Relaxed surfaces of Zr3Rh4Te4 (P-43m)

Miller indices refer to the conventional cell with roughly a = 6.3 Å. A slab's termination, or an adsorbate's site, needn't be the most stable one. Unless it was free, the lattice is the bulk crystal's, which may come from another functional.

A (100) slab (16 Rh, 16 Te and 12 Zr atoms), relaxed in RPBE:
44
Lattice="6.3627 0 0 0 12.7253 0 0 0 27.7253" pbc="T T F"
Te 0.097 9.411 7.459
Te 3.384 12.579 7.531
Zr 3.237 9.735 7.643
Rh 4.644 8.106 9.184
Rh 1.694 11.04 9.214
Rh 4.872 1.492 9.304
Rh 1.513 4.861 9.349
Te 3.239 3.193 10.465
Zr 3.283 0.019 10.648
Zr 0.041 3.201 10.745
Zr 3.084 6.345 10.74
Te 6.235 6.421 10.713
Zr 6.347 9.547 10.653
Te 3.144 9.524 10.752
Te 0.105 12.684 10.777
Rh 1.751 1.71 12.154
Rh 4.654 4.682 12.189
Rh 1.629 8.034 12.234
Rh 4.704 11.029 12.204
Te 3.214 0.001 13.842
Te 0.024 3.178 13.839
Zr 3.201 3.183 13.797
Te 3.148 6.364 13.883
Zr 3.161 9.545 13.928
Te 6.339 9.541 13.886
Rh 4.734 1.672 15.492
Rh 1.659 4.666 15.522
Rh 1.709 11.045 15.536
Rh 4.612 8.073 15.572
Te 6.258 6.322 16.949
Te 0.128 0.059 17.012
Te 3.219 3.162 16.974
Zr 6.322 9.564 16.98
Zr 3.279 12.708 16.986
Zr 0.015 3.184 17.072
Zr 3.08 6.382 17.077
Te 3.124 9.555 17.261
Rh 1.491 7.854 18.421
Rh 4.849 11.223 18.376
Rh 1.718 1.744 18.541
Rh 4.668 4.677 18.511
Zr 3.125 3.372 20.082
Te 2.979 6.216 20.195
Te 6.266 3.049 20.266

A (100) slab with H added as an adsorbate (1 H, 16 Rh, 16 Te and 12 Zr atoms), relaxed in RPBE with the first 29 atoms held:
45
Lattice="6.3627 0 0 0 12.7253 0 0 0 27.7253" pbc="T T F"
Te 0.097 9.411 6.209
Te 3.384 12.579 6.281
Zr 3.237 9.735 6.393
Rh 4.644 8.106 7.934
Rh 1.694 11.04 7.964
Rh 4.872 1.492 8.054
Rh 1.513 4.861 8.099
Te 3.239 3.193 9.215
Zr 3.283 0.019 9.398
Zr 6.347 9.547 9.403
Zr 0.041 3.201 9.495
Zr 3.084 6.345 9.49
Te 6.235 6.421 9.463
Te 3.144 9.524 9.502
Te 0.105 12.684 9.527
Rh 1.751 1.71 10.904
Rh 4.654 4.682 10.939
Rh 1.629 8.034 10.984
Rh 4.704 11.029 10.954
Zr 3.201 3.183 12.547
Te 3.214 0.001 12.592
Te 0.024 3.178 12.589
Te 3.148 6.364 12.633
Te 6.339 9.541 12.636
Zr 3.161 9.545 12.678
Rh 4.734 1.672 14.242
Rh 1.659 4.666 14.272
Rh 4.612 8.073 14.322
Rh 1.709 11.045 14.286
Te 3.215 3.173 15.702
Te 6.274 6.334 15.695
Zr 6.323 9.562 15.741
Te 0.114 0.05 15.756
Zr 0.029 3.174 15.828
Zr 3.1 6.367 15.833
Zr 3.292 12.701 15.772
Te 3.12 9.54 15.994
Rh 4.856 11.178 17.142
Rh 4.694 4.668 17.245
Rh 1.517 7.828 17.202
Rh 1.805 1.692 17.321
H 2.956 0.409 17.839
Zr 3.205 3.268 18.807
Te 2.975 6.145 18.946
Te 6.277 3.025 18.977

A (100) slab with H added as an adsorbate (1 H, 16 Rh, 16 Te and 12 Zr atoms), relaxed in RPBE with the first 29 atoms held:
45
Lattice="6.3627 0 0 0 12.7253 0 0 0 27.7253" pbc="T T F"
Te 0.097 9.411 6.209
Te 3.384 12.579 6.281
Zr 3.237 9.735 6.393
Rh 4.644 8.106 7.934
Rh 1.694 11.04 7.964
Rh 4.872 1.492 8.054
Rh 1.513 4.861 8.099
Te 3.239 3.193 9.215
Zr 3.283 0.019 9.398
Zr 6.347 9.547 9.403
Zr 0.041 3.201 9.495
Zr 3.084 6.345 9.49
Te 6.235 6.421 9.463
Te 3.144 9.524 9.502
Te 0.105 12.684 9.527
Rh 1.751 1.71 10.904
Rh 4.654 4.682 10.939
Rh 1.629 8.034 10.984
Rh 4.704 11.029 10.954
Zr 3.201 3.183 12.547
Te 3.214 0.001 12.592
Te 0.024 3.178 12.589
Te 3.148 6.364 12.633
Te 6.339 9.541 12.636
Zr 3.161 9.545 12.678
Rh 4.734 1.672 14.242
Rh 1.659 4.666 14.272
Rh 4.612 8.073 14.322
Rh 1.709 11.045 14.286
Te 0.085 0.03 15.739
Te 6.286 6.351 15.673
Zr 6.304 9.571 15.735
Zr 3.258 12.715 15.722
Zr 0.028 3.193 15.814
Te 3.239 3.171 15.772
Zr 3.101 6.37 15.838
Te 3.11 9.551 15.987
Rh 4.817 11.204 17.143
Rh 1.673 1.688 17.217
Rh 4.712 4.756 17.233
Rh 1.479 7.878 17.182
Te 6.32 3.118 18.919
Zr 2.854 3.518 18.916
Te 3.089 6.371 18.92
H 3.35 2.759 20.547
